Relaxed structures from a DFT study of an adlayer of Me-amd on Al/Ni-terminated NiAl(110)

They can include metastable forms and reference structures, such as a clean host or a free molecule. Learned potentials proposed many of the starting structures, and made any amorphous part.

A slab (Al56C32H72N16Ni56), relaxed in rev-vdW-DF2 with the first 56 atoms held:
232
Lattice="14.112 0 0 -4.704 11.6418 0 0 0 25" pbc="T T F"
Ni 0 0 6
Ni 7.056 0 6
Al 4.704 0.832 6
Al 11.76 0.832 6
Ni 2.352 1.663 6
Ni 9.408 1.663 6
Al 0 2.495 6
Al 7.056 2.495 6
Ni 4.704 3.326 6
Ni 11.76 3.326 6
Al 2.352 4.158 6
Al 9.408 4.158 6
Ni 0 4.989 6
Ni 7.056 4.989 6
Al -2.352 5.821 6
Al 4.704 5.821 6
Ni 2.352 6.652 6
Ni 9.408 6.652 6
Al 0 7.484 6
Al 7.056 7.484 6
Ni -2.352 8.316 6
Ni 4.704 8.316 6
Al 2.352 9.147 6
Al 9.408 9.147 6
Ni 0 9.979 6
Ni 7.056 9.979 6
Al -2.352 10.81 6
Al 4.704 10.81 6
Ni 3.528 0 8.037
Ni 10.584 0 8.037
Al 1.176 0.832 8.037
Al 8.232 0.832 8.037
Ni 5.88 1.663 8.037
Ni 12.936 1.663 8.037
Al 3.528 2.495 8.037
Al 10.584 2.495 8.037
Ni 1.176 3.326 8.037
Ni 8.232 3.326 8.037
Al -1.176 4.158 8.037
Al 5.88 4.158 8.037
Ni 3.528 4.989 8.037
Ni 10.584 4.989 8.037
Al 1.176 5.821 8.037
Al 8.232 5.821 8.037
Ni -1.176 6.652 8.037
Ni 5.88 6.652 8.037
Al 3.528 7.484 8.037
Al 10.584 7.484 8.037
Ni 1.176 8.316 8.037
Ni 8.232 8.316 8.037
Al -1.176 9.147 8.037
Al 5.88 9.147 8.037
Ni -3.528 9.979 8.037
Ni 3.528 9.979 8.037
Al 1.176 10.81 8.037
Al 8.232 10.81 8.037
Al 4.801 0.85 10.025
Al 11.757 0.836 9.968
Ni 2.381 1.709 10.015
Ni 4.77 3.306 9.989
Ni 7.053 4.976 10.009
Al -2.34 5.806 10.002
Ni 2.286 6.614 10.039
Ni 9.423 6.645 10.02
Al -0.029 7.485 9.973
Ni 4.707 8.307 10.023
Al 2.358 9.173 10.04
Ni 7.093 9.992 10.045
Al -2.367 10.795 9.989
Ni 9.38 11.58 10.024
Al 0.041 2.537 10.061
Ni 11.748 3.316 10.12
Al 9.365 4.104 10.079
Al 4.644 5.776 10.071
Al 7.089 7.513 10.058
Ni -2.398 8.309 10.082
Ni -0.004 10.004 10.098
Al 4.687 10.809 10.062
Al 7.101 2.474 10.195
Al 2.363 4.19 10.182
Ni 0.039 4.993 10.158
Al 9.368 9.115 10.165
Ni 7.103 0.004 10.3
Ni 9.398 1.645 10.257
Ni 3.512 0.092 11.784
Ni 12.903 1.589 11.839
Al 1.13 0.853 11.944
Ni 10.598 5.028 11.858
Ni -1.172 6.666 11.867
Ni 5.863 6.668 11.881
Ni 1.102 8.246 11.853
Ni 6.029 11.637 11.878
Al 3.583 2.558 11.987
Al 5.872 4.204 12.025
Al 8.218 5.879 12.02
Al 3.483 7.431 11.951
Al 5.866 9.202 12.044
Ni 3.549 9.901 12.043
Ni -3.467 10.019 11.96
Ni 5.859 1.57 12.171
Ni 1.242 3.258 12.214
Al -1.149 4.125 12.197
Ni 8.087 8.385 12.247
Al -1.177 9.093 12.158
Al 10.61 2.456 12.334
Ni 8.287 3.432 12.277
Al 10.551 7.455 12.251
Al 1.168 10.717 12.309
Ni 3.447 5.066 12.409
Al 8.296 0.747 12.508
Al 8.34 10.874 12.516
Al 1.086 5.899 12.559
H -1.292 11.577 13.644
N -2.332 9.743 13.774
N 3.867 9.614 13.947
H 4.378 7.577 13.996
N 5.53 1.411 14.104
N -1.021 4.067 14.117
H 11.118 4.698 14.14
H 6.313 7.01 14.085
N 1.024 3.024 14.192
N 10.661 7.79 14.198
H 2.648 7.948 14.202
N 7.583 8.639 14.216
N 0.924 10.785 14.238
H 1.778 0.036 14.342
H 12.142 1.274 14.266
N 10.473 2.454 14.268
N 8.649 3.842 14.254
H 0.938 8.739 14.292
C -2.026 11.062 14.301
N 8.446 0.231 14.427
H 2.812 1.972 14.4
H 6.117 3.351 14.358
H 7.183 5.291 14.421
N 3.384 5.379 14.413
H 4.387 3.123 14.498
H 5.437 5.229 14.494
N 1.19 6.098 14.521
C 3.665 8.28 14.457
N 8.581 10.69 14.46
H -1.855 5.93 14.558
H 9.652 6.042 14.571
C 12.048 4.869 14.7
H -0.549 7.213 14.708
C -2.855 8.857 14.673
C 5.427 0.32 14.839
H 0.022 0.913 14.791
C 5.355 2.678 14.752
C -0.031 3.522 14.831
C 3.935 10.606 14.821
C 9.632 3.255 14.927
C 6.72 7.664 14.868
C 11.394 1.618 14.989
C 2.08 2.483 15.034
C 0.821 9.571 15
C 7.978 9.627 15.01
C 7.793 4.678 15.081
C 2.338 5.766 15.13
C 10.027 6.894 15.139
H 7.711 2.028 15.19
C 4.618 5.369 15.191
H -1.567 11.04 15.294
C 13.822 0.036 15.373
H 10.902 0.713 15.398
C 0.179 6.714 15.362
H 5.891 8.143 15.396
H 3.785 8.174 15.543
H -0.163 9.445 15.478
C 8.166 1.109 15.55
H 2.613 3.274 15.588
H 7.229 7.047 15.621
H 9.181 7.387 15.637
H 7.134 4.104 15.744
H 4.79 6.299 15.749
H 1.72 1.75 15.777
H 11.912 2.141 15.802
H 5.456 2.65 15.847
H 11.87 4.664 15.761
H 8.329 5.349 15.757
H 1.594 9.476 15.784
H 10.712 6.531 15.92
H -4.125 11.296 15.937
H 4.653 4.578 15.952
H -0.354 5.992 15.999
H 0.612 7.469 16.033
H 13.088 0.368 16.123
H 9.067 1.342 16.128
C -2.709 8.993 16.17
C 5.021 0.403 16.305
H 7.476 0.635 16.256
C -0.076 3.441 16.342
C 4.217 10.324 16.284
H 4.058 0.924 16.411
C 9.76 3.51 16.42
H 4.787 9.402 16.437
H -2.067 8.176 16.542
C 7.722 9.616 16.503
H -2.279 9.939 16.502
H 9.993 4.565 16.619
C 2.477 5.887 16.639
H -0.07 2.389 16.667
H 10.431 8.869 16.665
H 4.793 11.143 16.729
H -0.96 3.915 16.777
H 0.813 3.906 16.787
H 7.054 10.454 16.763
H 0.224 11.052 16.757
H 5.738 0.971 16.912
H 10.535 2.895 16.887
H 8.812 3.316 16.94
H 3.075 6.769 16.928
H 7.256 8.701 16.894
H 3.293 10.234 16.881
H 3.026 5.026 17.047
H 1.512 5.949 17.149
H 8.654 9.802 17.056
H 6.831 3.439 17.79
N 6.201 5.424 17.916
N 5.52 7.612 18.169
H 5.147 3.588 18.327
C 6.156 4.068 18.396
C 5.511 6.342 18.593
H 5.293 9.613 18.716
C 4.966 8.614 19.049
H 3.85 8.646 19.064
H 6.475 3.941 19.454
H 4.186 4.98 19.657
C 4.71 5.931 19.83
H 3.964 6.68 20.119
H 5.286 8.518 20.108
H 5.374 5.77 20.696

A slab (Al56C32H72N16Ni56), relaxed in rev-vdW-DF2 with the first 56 atoms held:
232
Lattice="14.112 0 0 -4.704 11.6418 0 0 0 25" pbc="T T F"
Ni 0 0 6
Ni 7.056 0 6
Al 4.704 0.832 6
Al 11.76 0.832 6
Ni 2.352 1.663 6
Ni 9.408 1.663 6
Al 0 2.495 6
Al 7.056 2.495 6
Ni 4.704 3.326 6
Ni 11.76 3.326 6
Al 2.352 4.158 6
Al 9.408 4.158 6
Ni 0 4.989 6
Ni 7.056 4.989 6
Al -2.352 5.821 6
Al 4.704 5.821 6
Ni 2.352 6.652 6
Ni 9.408 6.652 6
Al 0 7.484 6
Al 7.056 7.484 6
Ni -2.352 8.316 6
Ni 4.704 8.316 6
Al 2.352 9.147 6
Al 9.408 9.147 6
Ni 0 9.979 6
Ni 7.056 9.979 6
Al -2.352 10.81 6
Al 4.704 10.81 6
Ni 3.528 0 8.037
Ni 10.584 0 8.037
Al 1.176 0.832 8.037
Al 8.232 0.832 8.037
Ni 5.88 1.663 8.037
Ni 12.936 1.663 8.037
Al 3.528 2.495 8.037
Al 10.584 2.495 8.037
Ni 1.176 3.326 8.037
Ni 8.232 3.326 8.037
Al -1.176 4.158 8.037
Al 5.88 4.158 8.037
Ni 3.528 4.989 8.037
Ni 10.584 4.989 8.037
Al 1.176 5.821 8.037
Al 8.232 5.821 8.037
Ni -1.176 6.652 8.037
Ni 5.88 6.652 8.037
Al 3.528 7.484 8.037
Al 10.584 7.484 8.037
Ni 1.176 8.316 8.037
Ni 8.232 8.316 8.037
Al -1.176 9.147 8.037
Al 5.88 9.147 8.037
Ni -3.528 9.979 8.037
Ni 3.528 9.979 8.037
Al 1.176 10.81 8.037
Al 8.232 10.81 8.037
Al 11.754 0.836 9.968
Al 4.802 0.851 10.027
Ni 2.382 1.711 10.015
Ni 4.766 3.309 9.991
Ni 7.049 4.972 10.008
Al -2.339 5.807 10.002
Ni 2.29 6.615 10.042
Ni 9.421 6.649 10.023
Al -0.026 7.485 9.972
Ni 4.706 8.305 10.029
Al 2.36 9.172 10.044
Ni 7.091 9.994 10.044
Al -2.364 10.796 9.987
Ni 9.379 11.582 10.023
Al 0.04 2.538 10.058
Ni 11.746 3.317 10.115
Al 9.362 4.103 10.079
Al 4.645 5.776 10.071
Al 7.085 7.511 10.051
Ni -2.392 8.31 10.078
Ni -0.001 10.003 10.099
Al 4.683 10.806 10.066
Al 7.098 2.471 10.2
Al 2.365 4.19 10.183
Ni 0.041 4.993 10.159
Al 9.372 9.118 10.151
Ni 7.1 0.001 10.308
Ni 9.394 1.643 10.255
Ni 3.512 0.09 11.784
Ni 12.899 1.595 11.836
Al 1.131 0.853 11.939
Ni 10.597 5.024 11.854
Ni -1.165 6.665 11.866
Ni 5.863 6.666 11.879
Ni 1.103 8.242 11.855
Ni -3.466 10.019 11.95
Ni 6.023 11.64 11.877
Al 3.581 2.554 11.991
Al 5.874 4.199 12.029
Al 8.219 5.876 12.015
Al 3.486 7.427 11.965
Al 5.873 9.207 12.048
Ni 3.55 9.886 12.059
Ni 5.855 1.564 12.183
Ni 1.235 3.255 12.208
Al -1.152 4.129 12.196
Al 10.557 7.452 12.235
Ni 8.1 8.379 12.206
Al -1.178 9.093 12.158
Al 10.602 2.46 12.331
Ni 8.278 3.441 12.284
Al 1.165 10.711 12.315
Ni 3.469 5.056 12.409
Al 8.295 0.738 12.506
Al 8.338 10.876 12.489
Al 1.099 5.889 12.551
H -1.307 11.574 13.65
N -2.342 9.737 13.771
H 6.249 7.048 14.021
H 4.32 7.563 14.008
N 3.838 9.606 13.973
N 5.521 1.399 14.118
N -1.029 4.066 14.116
H 11.111 4.697 14.141
N 1.012 3.014 14.184
N 10.649 7.784 14.179
N 7.563 8.649 14.154
N 0.901 10.771 14.241
H 1.754 0.028 14.327
H 12.099 1.239 14.253
N 10.456 2.454 14.266
N 8.644 3.859 14.268
H 2.607 7.952 14.259
H 0.905 8.725 14.288
C -2.047 11.057 14.299
N 8.429 0.228 14.418
H 2.801 1.963 14.385
H 6.116 3.336 14.369
N 3.406 5.353 14.414
N 8.583 10.685 14.431
H 5.455 5.211 14.503
H 7.179 5.309 14.451
H 9.642 6.032 14.532
N 1.208 6.069 14.51
C 3.63 8.274 14.492
H 4.388 3.108 14.552
H -1.864 5.928 14.565
C 12.039 4.866 14.702
H -0.535 7.179 14.695
C -2.875 8.851 14.663
C 5.407 0.304 14.846
H -0.009 0.919 14.78
C 5.362 2.661 14.776
C -0.043 3.511 14.827
C 6.673 7.696 14.803
C 3.902 10.606 14.836
C 9.625 3.258 14.933
C 11.371 1.608 14.984
C 2.068 2.467 15.023
C 0.788 9.554 14.999
C 7.978 9.618 14.965
H 7.72 2.049 15.134
C 7.795 4.693 15.104
C 2.349 5.725 15.127
C 9.998 6.888 15.108
C 4.638 5.362 15.199
H 5.857 8.206 15.327
H -1.602 11.039 15.299
C 13.802 0.034 15.354
H 10.868 0.719 15.413
C 0.194 6.683 15.35
C 8.145 1.128 15.52
H -0.2 9.428 15.47
H 2.598 3.254 15.582
H 7.157 7.076 15.568
H 9.139 7.378 15.584
H 3.787 8.16 15.574
H 4.802 6.302 15.743
H 1.708 1.728 15.759
H 11.913 2.132 15.781
H 7.14 4.111 15.771
H 11.863 4.659 15.763
H 8.34 5.367 15.77
H 1.556 9.453 15.787
H 5.493 2.625 15.869
H 10.667 6.529 15.905
H -4.142 11.306 15.921
H 4.673 4.578 15.973
H -0.338 5.962 15.989
H 0.626 7.44 16.02
H 13.056 0.346 16.1
H 9.038 1.346 16.115
H 7.43 0.682 16.218
C -2.752 8.986 16.162
C 4.989 0.378 16.309
C -0.09 3.419 16.337
C 4.142 10.357 16.31
H 4.046 0.937 16.413
C 9.757 3.494 16.427
H -2.12 8.165 16.543
H 4.615 9.395 16.548
C 7.721 9.566 16.455
H -2.32 9.929 16.501
H 10.014 4.542 16.635
C 2.48 5.807 16.631
H 10.379 8.868 16.642
H -0.067 2.367 16.657
H 6.885 10.24 16.707
H 0.147 11.025 16.743
H 4.777 11.149 16.73
H -0.984 3.876 16.771
H 0.787 3.901 16.787
H 7.452 8.569 16.841
H 5.724 0.903 16.933
H 10.52 2.859 16.888
H 8.805 3.314 16.945
H 3.204 6.587 16.939
H 3.2 10.389 16.884
H 2.911 4.872 17.023
H 8.589 9.937 17.016
H 1.531 5.982 17.142
H 8.798 6.083 17.878
N 6.815 6.719 17.925
N 4.732 7.695 18.052
H 2.857 8.594 18.253
C 7.954 6.133 18.588
C 5.759 7.077 18.652
H 7.788 5.089 18.941
C 3.632 8.124 18.884
H 3.121 7.304 19.436
H 8.325 6.703 19.467
H 3.913 8.879 19.651
C 5.687 6.808 20.154
H 4.743 6.304 20.411
H 6.51 6.186 20.519
H 5.698 7.753 20.722

A slab (Al56C32H72N16Ni56), relaxed in rev-vdW-DF2 with the first 56 atoms held:
232
Lattice="14.112 0 0 -4.704 11.6418 0 0 0 25" pbc="T T F"
Ni 0 0 6
Ni 7.056 0 6
Al 4.704 0.832 6
Al 11.76 0.832 6
Ni 2.352 1.663 6
Ni 9.408 1.663 6
Al 0 2.495 6
Al 7.056 2.495 6
Ni 4.704 3.326 6
Ni 11.76 3.326 6
Al 2.352 4.158 6
Al 9.408 4.158 6
Ni 0 4.989 6
Ni 7.056 4.989 6
Al -2.352 5.821 6
Al 4.704 5.821 6
Ni 2.352 6.652 6
Ni 9.408 6.652 6
Al 0 7.484 6
Al 7.056 7.484 6
Ni -2.352 8.316 6
Ni 4.704 8.316 6
Al 2.352 9.147 6
Al 9.408 9.147 6
Ni 0 9.979 6
Ni 7.056 9.979 6
Al -2.352 10.81 6
Al 4.704 10.81 6
Ni 3.528 0 8.037
Ni 10.584 0 8.037
Al 1.176 0.832 8.037
Al 8.232 0.832 8.037
Ni 5.88 1.663 8.037
Ni 12.936 1.663 8.037
Al 3.528 2.495 8.037
Al 10.584 2.495 8.037
Ni 1.176 3.326 8.037
Ni 8.232 3.326 8.037
Al -1.176 4.158 8.037
Al 5.88 4.158 8.037
Ni 3.528 4.989 8.037
Ni 10.584 4.989 8.037
Al 1.176 5.821 8.037
Al 8.232 5.821 8.037
Ni -1.176 6.652 8.037
Ni 5.88 6.652 8.037
Al 3.528 7.484 8.037
Al 10.584 7.484 8.037
Ni 1.176 8.316 8.037
Ni 8.232 8.316 8.037
Al -1.176 9.147 8.037
Al 5.88 9.147 8.037
Ni -3.528 9.979 8.037
Ni 3.528 9.979 8.037
Al 1.176 10.81 8.037
Al 8.232 10.81 8.037
Al 4.707 0.843 10.02
Ni 2.372 1.688 9.96
Al -0.001 2.501 10.028
Al 7.033 2.474 10.011
Ni 4.674 3.325 10.021
Al 2.389 4.175 10.036
Al 9.403 4.151 10.034
Ni 7.09 5.018 10.01
Al 4.673 5.835 10.04
Al -2.314 5.853 10.04
Al 7.034 7.521 9.986
Al 9.386 9.162 10.035
Al -2.334 10.843 10.008
Ni 2.335 11.608 10.015
Ni 14.056 0.015 10.1
Ni 9.397 1.632 10.119
Ni 11.725 3.292 10.068
Ni 0.071 5.056 10.057
Ni 9.409 6.658 10.107
Al -0.004 7.527 10.106
Ni -2.387 8.3 10.081
Ni 4.665 8.301 10.104
Al 2.299 9.133 10.11
Ni 0.029 10.008 10.072
Ni 7.002 9.998 10.098
Al 11.719 0.817 10.155
Ni 2.315 6.658 10.205
Al 4.663 10.764 10.153
Ni 6.016 6.621 11.847
Ni 1.315 3.294 11.892
Ni 8.206 3.326 11.907
Al -1.131 4.176 11.939
Ni 10.597 5.03 11.866
Ni 8.16 8.325 11.864
Ni -3.539 10.046 11.884
Ni 3.604 0.115 11.957
Al 1.293 0.856 12.004
Ni 5.734 1.712 11.953
Ni 12.979 1.764 12.044
Al 5.917 4.135 11.963
Ni 3.591 4.885 11.991
Al -1.238 9.279 12.034
Al 8.049 0.876 12.098
Ni -1.191 6.718 12.089
Ni 3.202 10.094 12.111
Ni 5.755 11.614 12.137
Al 3.459 7.591 12.183
Ni 1.026 8.373 12.221
Al 8.157 10.803 12.213
Al 10.557 2.522 12.277
Al 1.152 5.742 12.303
Al 8.304 5.8 12.439
Al 10.463 7.599 12.394
Al 3.524 2.444 13.059
Al 1.058 11.229 13.162
H 5.667 6.977 13.585
N 3.672 6.254 13.696
Al 4.749 9.823 13.796
N 13.034 2.034 13.979
N -1.016 6.639 14.027
H 5.783 3.125 14.083
H 11.257 5.645 14.085
H -1.311 10.551 14.12
H 0.514 0.691 14.182
N 10.869 2.739 14.182
H 5.462 5.301 14.242
N 1.609 5.403 14.23
C 5.025 6.298 14.209
N 0.739 8.157 14.184
H 7.074 8.527 14.156
H -4.06 10.31 14.21
N 8.053 10.852 14.176
N 5.842 11.485 14.181
H 0.977 2.358 14.281
H 8.811 1.061 14.379
H 8.922 3.329 14.398
N 8.483 6.007 14.442
N 10.176 7.608 14.399
H 0.105 4.032 14.503
H -1.49 4.644 14.467
H -2.266 8.82 14.512
C 0.181 1.663 14.564
H 7.274 4.346 14.634
C -1.893 5.65 14.612
C 2.797 5.763 14.629
H 2.32 9.476 14.574
C 12.054 2.488 14.75
C -0.15 7.344 14.766
C 9.208 10.401 14.916
C 6.994 11.228 14.864
C 9.414 0.361 14.969
N 3.988 2.616 15.032
C 9.844 3.335 14.994
N 0.442 11.255 15.012
C 5.385 3.018 15.105
C 0.852 4.533 15.115
C 9.317 6.839 15.074
C 1.755 8.691 15.081
C -0.927 10.774 15.127
H 10.082 4.377 15.245
H 5.052 6.757 15.196
C -2.961 8.335 15.198
C 6.729 8.392 15.199
C 7.684 5.127 15.279
H 9.015 9.405 15.318
H 4.003 11.218 15.329
H 6.771 7.324 15.397
H 2.481 7.919 15.369
N 5.401 8.948 15.384
H 1.496 3.759 15.549
H -1.62 11.532 15.533
H 6.037 2.258 15.564
H 5.523 3.975 15.625
H 0.167 1.583 15.652
H -2.086 5.78 15.689
H -0.998 9.855 15.728
H 9.506 11.069 15.736
H 6.844 5.638 15.774
H -3.379 9.117 15.846
H 9.736 0.881 15.872
H 9.647 2.794 15.934
H 0.336 5.056 15.928
H -2.404 7.67 15.86
H 7.472 8.844 15.862
H 1.358 9.131 15.999
H 8.255 4.635 16.078
C 3.216 5.634 16.071
N 6.871 0.57 16.224
C 12.211 2.825 16.224
H 4.067 4.958 16.192
C 1.025 11.591 16.208
C 3.438 2.354 16.261
C -0.131 7.263 16.285
N 2.303 1.718 16.373
H 11.949 3.878 16.389
C 7.082 11.283 16.374
H 3.518 6.618 16.46
H -0.886 2.675 16.603
C 9.328 6.876 16.59
H 12.478 0.43 16.693
H 2.397 5.265 16.694
H -0.835 6.536 16.699
H 0.872 7.009 16.653
H -0.38 8.244 16.718
C 4.893 8.855 16.663
H 11.516 2.246 16.846
H 7.51 10.351 16.762
H 6.116 11.426 16.865
H 10.065 6.152 16.983
H 8.355 6.617 17.018
H 9.616 7.863 16.97
N 3.814 9.497 16.978
H 7.936 2.016 17.274
H 5.862 6.984 17.258
C 7.517 1.003 17.433
H 5.097 3.32 17.401
H -0.777 11.548 17.436
C 4.134 2.822 17.54
C 0.262 11.198 17.466
H 0.795 0.941 17.588
H 0.221 10.102 17.559
H 8.368 0.341 17.686
C 1.702 1.567 17.676
C 5.663 7.992 17.654
H 6.644 8.436 17.89
H 1.381 2.529 18.134
H 3.464 3.508 18.084
H 4.302 1.969 18.21
H 6.881 1.071 18.337
C 3.235 9.323 18.293
H 2.349 1.072 18.43
H 2.35 9.965 18.38
H 0.737 11.583 18.375
H 2.898 8.283 18.487
H 5.113 7.88 18.593
H 3.915 9.605 19.121

A slab (Al56C32H72N16Ni56), relaxed in rev-vdW-DF2 with the first 56 atoms held:
232
Lattice="14.112 0 0 -4.704 11.6418 0 0 0 25" pbc="T T F"
Ni 0 0 6
Ni 7.056 0 6
Al 4.704 0.832 6
Al 11.76 0.832 6
Ni 2.352 1.663 6
Ni 9.408 1.663 6
Al 0 2.495 6
Al 7.056 2.495 6
Ni 4.704 3.326 6
Ni 11.76 3.326 6
Al 2.352 4.158 6
Al 9.408 4.158 6
Ni 0 4.989 6
Ni 7.056 4.989 6
Al -2.352 5.821 6
Al 4.704 5.821 6
Ni 2.352 6.652 6
Ni 9.408 6.652 6
Al 0 7.484 6
Al 7.056 7.484 6
Ni -2.352 8.316 6
Ni 4.704 8.316 6
Al 2.352 9.147 6
Al 9.408 9.147 6
Ni 0 9.979 6
Ni 7.056 9.979 6
Al -2.352 10.81 6
Al 4.704 10.81 6
Ni 3.528 0 8.037
Ni 10.584 0 8.037
Al 1.176 0.832 8.037
Al 8.232 0.832 8.037
Ni 5.88 1.663 8.037
Ni 12.936 1.663 8.037
Al 3.528 2.495 8.037
Al 10.584 2.495 8.037
Ni 1.176 3.326 8.037
Ni 8.232 3.326 8.037
Al -1.176 4.158 8.037
Al 5.88 4.158 8.037
Ni 3.528 4.989 8.037
Ni 10.584 4.989 8.037
Al 1.176 5.821 8.037
Al 8.232 5.821 8.037
Ni -1.176 6.652 8.037
Ni 5.88 6.652 8.037
Al 3.528 7.484 8.037
Al 10.584 7.484 8.037
Ni 1.176 8.316 8.037
Ni 8.232 8.316 8.037
Al -1.176 9.147 8.037
Al 5.88 9.147 8.037
Ni -3.528 9.979 8.037
Ni 3.528 9.979 8.037
Al 1.176 10.81 8.037
Al 8.232 10.81 8.037
Al 4.699 0.84 10.022
Ni 2.36 1.678 9.963
Al 7.027 2.475 10.005
Ni 4.672 3.318 10.014
Al 2.384 4.165 10.036
Al 9.4 4.154 10.029
Ni 7.088 5.024 10.01
Al 4.681 5.834 10.038
Al -2.312 5.857 10.034
Al 7.04 7.531 9.988
Al 9.393 9.168 10.028
Al -2.341 10.848 10.017
Ni 2.331 11.608 10.009
Ni 14.067 0.023 10.109
Ni 9.401 1.636 10.116
Al -0.011 2.493 10.056
Ni 11.727 3.299 10.067
Ni 0.071 5.048 10.059
Ni 9.412 6.662 10.101
Al -0.001 7.528 10.107
Ni -2.383 8.301 10.076
Ni 4.668 8.303 10.096
Al 2.296 9.141 10.108
Ni 0.022 10.005 10.071
Ni 7.007 10.011 10.092
Al 4.664 10.767 10.145
Al 11.738 0.837 10.18
Ni 2.334 6.663 10.177
Ni 6.036 6.616 11.841
Ni 1.299 3.302 11.906
Ni 8.188 3.333 11.891
Al -1.137 4.19 11.941
Ni 10.599 5.03 11.855
Ni 8.19 8.336 11.86
Ni -3.551 10.043 11.891
Ni 3.601 0.107 11.963
Ni 5.73 1.705 11.951
Al 5.909 4.129 11.964
Ni 3.596 4.861 11.971
Al -1.249 9.278 12.036
Al 1.285 0.872 12.053
Al 8.04 0.881 12.082
Ni -1.199 6.714 12.088
Ni 3.206 10.104 12.108
Ni 5.737 11.634 12.122
Ni 13.002 1.802 12.171
Al 10.551 2.52 12.244
Al 1.168 5.804 12.223
Al 3.467 7.628 12.155
Ni 1.009 8.412 12.226
Al 8.139 10.83 12.187
Al 8.311 5.813 12.432
Al 10.488 7.576 12.395
Al 3.517 2.416 13.07
Al 1.063 11.215 13.167
H 5.738 7.024 13.572
N 3.717 6.373 13.67
Al 4.764 9.836 13.792
H 11.353 5.432 14.029
N -1.02 6.589 14.026
N 10.717 2.763 14.147
H 5.818 3.049 14.09
N 1.665 5.452 14.109
H 7.118 8.511 14.104
H -1.276 10.514 14.13
N 8.033 10.904 14.14
N 12.911 2.101 14.153
H 8.775 3.409 14.195
H 0.284 3.939 14.195
H 5.457 5.35 14.214
C 5.066 6.366 14.188
N 0.727 8.127 14.185
N 5.823 11.51 14.156
H 0.846 1.668 14.339
H -3.985 10.84 14.32
H 8.75 1.024 14.36
N 8.476 6.023 14.443
N 10.237 7.545 14.403
C 2.841 5.81 14.548
H -2.255 8.821 14.505
H 7.186 4.426 14.627
H 9.26 9.33 14.572
H 2.315 9.434 14.588
H -1.357 4.621 14.709
C -1.865 5.587 14.65
C 11.847 2.53 14.817
C -0.136 7.277 14.758
C 9.224 10.399 14.778
C 6.98 11.256 14.843
C 9.634 3.349 14.88
C 0.993 4.423 14.872
C 9.386 0.357 14.951
C -0.047 1.766 14.962
N 4.002 2.579 15.022
N 0.465 11.235 15.026
C 5.398 2.982 15.107
C 9.346 6.814 15.077
C 1.737 8.655 15.09
C -0.889 10.714 15.141
H 1.708 3.659 15.191
H 9.892 4.361 15.207
H 5.109 6.812 15.181
C -2.935 8.323 15.196
C 6.819 8.44 15.169
C 7.632 5.182 15.276
H 4.007 11.194 15.333
H 6.87 7.389 15.437
H 2.454 7.882 15.395
N 5.489 8.987 15.367
H -0.173 0.83 15.505
H 6.038 2.243 15.613
H 5.528 3.961 15.592
H -1.598 11.442 15.573
H 0.186 2.519 15.714
H -2.204 5.844 15.666
H -0.925 9.774 15.713
H 9.699 0.9 15.843
H 9.319 2.768 15.761
H 0.449 4.793 15.756
H 6.815 5.729 15.771
H 7.596 8.941 15.757
H -3.402 9.102 15.815
H -2.356 7.701 15.884
H 9.27 10.583 15.861
C 3.242 5.593 15.984
H 1.329 9.098 16.003
H 8.172 4.657 16.075
H 4.082 4.9 16.073
C 3.442 2.305 16.247
C 1.044 11.559 16.228
N 6.888 0.544 16.258
N 2.324 1.641 16.342
C 11.846 2.838 16.308
C -0.068 7.113 16.268
H 3.554 6.551 16.429
C 7.033 11.303 16.356
H 11.61 3.899 16.471
H 2.412 5.196 16.574
H 0.953 6.872 16.589
C 9.35 6.875 16.592
C 4.971 8.862 16.637
H 12.351 0.498 16.708
H -0.733 6.333 16.651
H 11.061 2.275 16.83
H 12.799 2.627 16.801
H -0.333 8.056 16.77
H 7.503 10.399 16.759
H 6.043 11.372 16.813
H 9.579 7.887 16.948
N 3.849 9.438 16.932
H 10.131 6.207 16.999
H 8.396 6.569 17.028
H 7.955 1.965 17.34
H 5.836 6.985 17.343
H 5.039 3.364 17.386
H 0.846 0.796 17.546
C 7.53 0.951 17.477
C 4.11 2.806 17.527
H 0.208 10.055 17.547
C 0.277 11.152 17.479
H -0.754 11.525 17.458
C 1.709 1.477 17.639
C 5.772 8.045 17.641
H 8.379 0.281 17.72
H 6.807 8.409 17.728
H 1.32 2.428 18.065
H 3.401 3.448 18.075
H 4.335 1.962 18.194
C 3.252 9.224 18.233
H 2.308 9.778 18.287
H 2.373 1.046 18.415
H 6.893 1.005 18.38
H 3.014 8.159 18.437
H 0.761 11.506 18.395
H 5.316 8.083 18.635
H 3.879 9.583 19.074
